Relaxed structures: Fm-3m LiI(110) on P4mm BaTiO3(100)

2 cells of LiI(110) on 3 of BaTiO3(100), with [1-10] along [001]; the film is strained by −0.1% and −4.3% in the plane and +1.3% along its normal. The learned potential PET-MAD placed the film on the substrate, for up to three pairs of terminations. DFT then relaxed up to 6 Å on each side of the interface, with the rest of the substrate held and the rest of the film rigid, and the same atoms of each slab alone.

The interface (15 Ba, 18 I, 18 Li, 45 O and 15 Ti atoms), relaxed in r2SCAN+rVV10:
111
Lattice="0 4.0379 0 -11.9285 0 0 0 0 51.2" pbc="T T F"
O -9.947 1.968 6.811
O -5.971 1.968 6.811
O -1.995 1.968 6.811
Ba -11.919 0.02 6.856
Ba -7.943 0.02 6.856
Ba -3.966 0.02 6.856
O -7.961 1.98 8.722
O -3.985 1.98 8.722
O -0.009 1.98 8.722
Ti -9.925 2.074 8.704
Ti -5.949 2.074 8.704
Ti -1.972 2.074 8.704
O -9.943 3.969 8.714
O -5.966 3.969 8.714
O -1.99 3.969 8.714
Ba -11.925 0.014 10.762
Ba -7.949 0.014 10.762
Ba -3.973 0.014 10.762
O -9.943 1.972 10.751
O -5.966 1.972 10.751
O -1.99 1.972 10.751
O -7.952 1.974 12.722
O -3.976 1.974 12.722
O 0 1.974 12.722
Ti -9.94 2.087 12.722
Ti -5.964 2.087 12.722
Ti -1.988 2.087 12.722
O -9.94 3.953 12.722
O -5.964 3.953 12.722
O -1.988 3.953 12.722
Ba -7.952 0.013 14.71
Ba -3.976 0.013 14.71
Ba 0 0.013 14.71
O -9.94 1.974 14.71
O -5.964 1.974 14.71
O -1.988 1.974 14.71
O -7.952 1.974 16.698
O -3.976 1.974 16.698
O 0 1.974 16.698
Ti -9.94 2.087 16.698
Ti -5.964 2.087 16.698
Ti -1.988 2.087 16.698
O -9.94 3.953 16.698
O -5.964 3.953 16.698
O -1.988 3.953 16.698
Ba -7.952 0.013 18.686
Ba -3.976 0.013 18.686
Ba 0 0.013 18.686
O -9.94 1.974 18.686
O -5.964 1.974 18.686
O -1.988 1.974 18.686
Ti -6.01 2.104 20.62
O -11.889 1.961 20.683
O -7.915 1.972 20.662
O -3.944 1.971 20.679
Ti -10.022 2.093 20.676
Ti -2.024 2.096 20.708
O -9.942 3.939 20.682
O -5.952 3.949 20.651
O -1.964 3.937 20.689
Ba -7.987 0.01 22.615
O -5.972 1.989 22.628
Ba -3.974 0.018 22.669
O -9.941 1.962 22.698
O -1.925 1.951 22.669
Ba -0.022 0.011 22.816
O -4.002 1.97 24.479
Ti -5.989 2.104 24.475
O -7.825 1.88 24.639
Ti -9.963 2.096 24.648
O -2.009 3.89 24.606
Ti -2.185 2.129 24.675
O -9.754 3.903 24.67
O -6.033 3.911 24.698
O -11.772 1.921 24.901
Li -7.911 0.043 25.7
Li -11.896 1.479 26.968
I -2.637 1.875 27.393
I -9.17 1.923 27.456
I -5.948 3.911 29.262
I -11.857 3.923 29.501
Li -3.026 3.895 29.546
Li -8.85 3.921 29.687
Li -5.914 1.894 31.338
Li -11.905 1.888 31.537
I -8.885 1.898 31.614
I -2.961 1.888 31.554
I -11.887 3.911 33.705
Li -8.905 3.911 33.705
I -5.923 3.911 33.705
Li -2.94 3.911 33.705
Li -11.887 1.892 35.844
I -8.905 1.892 35.844
Li -5.923 1.892 35.844
I -2.94 1.892 35.844
I -11.887 3.911 37.983
Li -8.905 3.911 37.983
I -5.923 3.911 37.983
Li -2.94 3.911 37.983
Li -11.895 1.895 40.015
Li -5.931 1.895 40.015
I -8.908 1.891 40.1
I -2.944 1.891 40.1
I -11.895 3.913 42.154
I -5.931 3.913 42.154
Li -8.91 3.916 42.42
Li -2.945 3.916 42.42
Li -11.88 1.894 44.01
Li -5.916 1.894 44.01
I -8.897 1.895 44.409
I -2.933 1.895 44.409

The strained slab of Fm-3m LiI(110) alone (18 I and 18 Li atoms), relaxed in r2SCAN+rVV10:
36
Lattice="0 4.0379 0 -11.9285 0 0 0 0 30.24" pbc="T T F"
I -8.905 1.892 6.555
I -2.941 1.892 6.555
Li -11.891 1.893 6.954
Li -5.926 1.893 6.954
Li -8.906 3.912 8.546
Li -2.942 3.912 8.546
I -11.887 3.913 8.808
I -5.923 3.913 8.808
Li -11.888 1.895 10.945
I -8.906 1.893 10.864
Li -5.923 1.895 10.945
I -2.941 1.893 10.864
I -11.888 3.912 12.981
Li -8.905 3.912 12.981
I -5.923 3.912 12.981
Li -2.941 3.912 12.981
Li -11.888 1.893 15.12
I -8.905 1.893 15.12
Li -5.923 1.893 15.12
I -2.941 1.893 15.12
I -11.888 3.912 17.259
Li -8.905 3.912 17.259
I -5.923 3.912 17.259
Li -2.941 3.912 17.259
Li -11.896 1.897 19.291
Li -5.932 1.897 19.291
I -8.909 1.893 19.376
I -2.945 1.893 19.376
I -11.896 3.915 21.43
I -5.932 3.915 21.43
Li -8.911 3.917 21.696
Li -2.946 3.917 21.696
Li -11.881 1.895 23.286
Li -5.917 1.895 23.286
I -8.898 1.896 23.685
I -2.933 1.896 23.685

The interface (15 Ba, 18 I, 18 Li, 45 O and 15 Ti atoms), relaxed in r2SCAN+rVV10:
111
Lattice="0 4.0379 0 -11.9285 0 0 0 0 51.2" pbc="T T F"
O -11.832 1.929 6.571
O -7.856 1.929 6.571
O -3.88 1.929 6.571
O -9.893 3.887 6.592
O -5.917 3.887 6.592
O -1.941 3.887 6.592
Ti -10.016 2.096 6.703
Ti -6.04 2.096 6.703
Ti -2.064 2.096 6.703
Ba -7.971 0.009 8.503
Ba -3.995 0.009 8.503
Ba -0.019 0.009 8.503
O -9.918 1.966 8.583
O -5.942 1.966 8.583
O -1.965 1.966 8.583
O -11.88 1.962 10.57
O -7.904 1.962 10.57
O -3.928 1.962 10.57
Ti -10.009 2.101 10.588
Ti -6.033 2.101 10.588
Ti -2.057 2.101 10.588
O -9.921 3.935 10.573
O -5.945 3.935 10.573
O -1.969 3.935 10.573
Ba -7.952 0.013 12.556
Ba -3.976 0.013 12.556
Ba 0 0.013 12.556
O -9.94 1.974 12.556
O -5.964 1.974 12.556
O -1.988 1.974 12.556
O -7.952 1.974 14.544
O -3.976 1.974 14.544
O 0 1.974 14.544
Ti -9.94 2.087 14.544
Ti -5.964 2.087 14.544
Ti -1.988 2.087 14.544
O -9.94 3.953 14.544
O -5.964 3.953 14.544
O -1.988 3.953 14.544
Ba -7.952 0.013 16.532
Ba -3.976 0.013 16.532
Ba 0 0.013 16.532
O -9.94 1.974 16.532
O -5.964 1.974 16.532
O -1.988 1.974 16.532
O -7.952 1.974 18.52
O -3.976 1.974 18.52
O 0 1.974 18.52
Ti -9.94 2.087 18.52
Ti -5.964 2.087 18.52
Ti -1.988 2.087 18.52
O -9.94 3.953 18.52
O -5.964 3.953 18.52
O -1.988 3.953 18.52
Ba -7.946 0.012 20.504
Ba -3.99 0.01 20.471
Ba -0.008 0.012 20.489
O -5.988 1.972 20.483
O -1.97 1.966 20.463
O -9.931 1.982 20.552
O -11.899 1.977 22.516
O -3.977 1.98 22.465
Ti -9.969 2.087 22.545
Ti -5.96 2.072 22.545
Ti -2.028 2.069 22.497
O -5.968 3.97 22.513
O -1.997 3.971 22.472
O -7.975 1.977 22.579
O -9.947 3.959 22.602
O -1.983 1.964 24.336
Ba -7.913 0.015 24.426
Ba -3.968 0.017 24.431
Ba -0.098 0.005 24.408
O -5.899 1.969 24.401
O -10.009 1.976 24.619
Li -10.085 2.009 26.429
I -7.565 2.039 27.545
I -2.592 2.056 27.47
Li -5.044 2.039 28.32
I -11.014 0.008 28.388
Li -1.874 0.035 29.205
Li -8.297 0.019 29.445
I -5.172 0.021 30.11
I -8.362 2.037 31.748
I -1.916 2.035 31.746
Li -11.081 2.038 32.041
Li -4.822 2.039 31.961
I -11.096 0.018 34.011
Li -8.114 0.018 34.011
I -5.132 0.018 34.011
Li -2.15 0.018 34.011
Li -11.096 2.037 36.15
I -8.114 2.037 36.15
Li -5.132 2.037 36.15
I -2.15 2.037 36.15
I -11.096 0.018 38.289
Li -8.114 0.018 38.289
I -5.132 0.018 38.289
Li -2.15 0.018 38.289
Li -11.105 2.041 40.321
Li -5.14 2.041 40.321
I -8.117 2.037 40.407
I -2.153 2.037 40.407
I -11.105 0.021 42.46
I -5.14 0.021 42.46
Li -8.119 0.023 42.727
Li -2.155 0.023 42.727
Li -11.089 2.039 44.317
Li -5.125 2.039 44.317
I -8.106 2.04 44.716
I -2.142 2.04 44.716
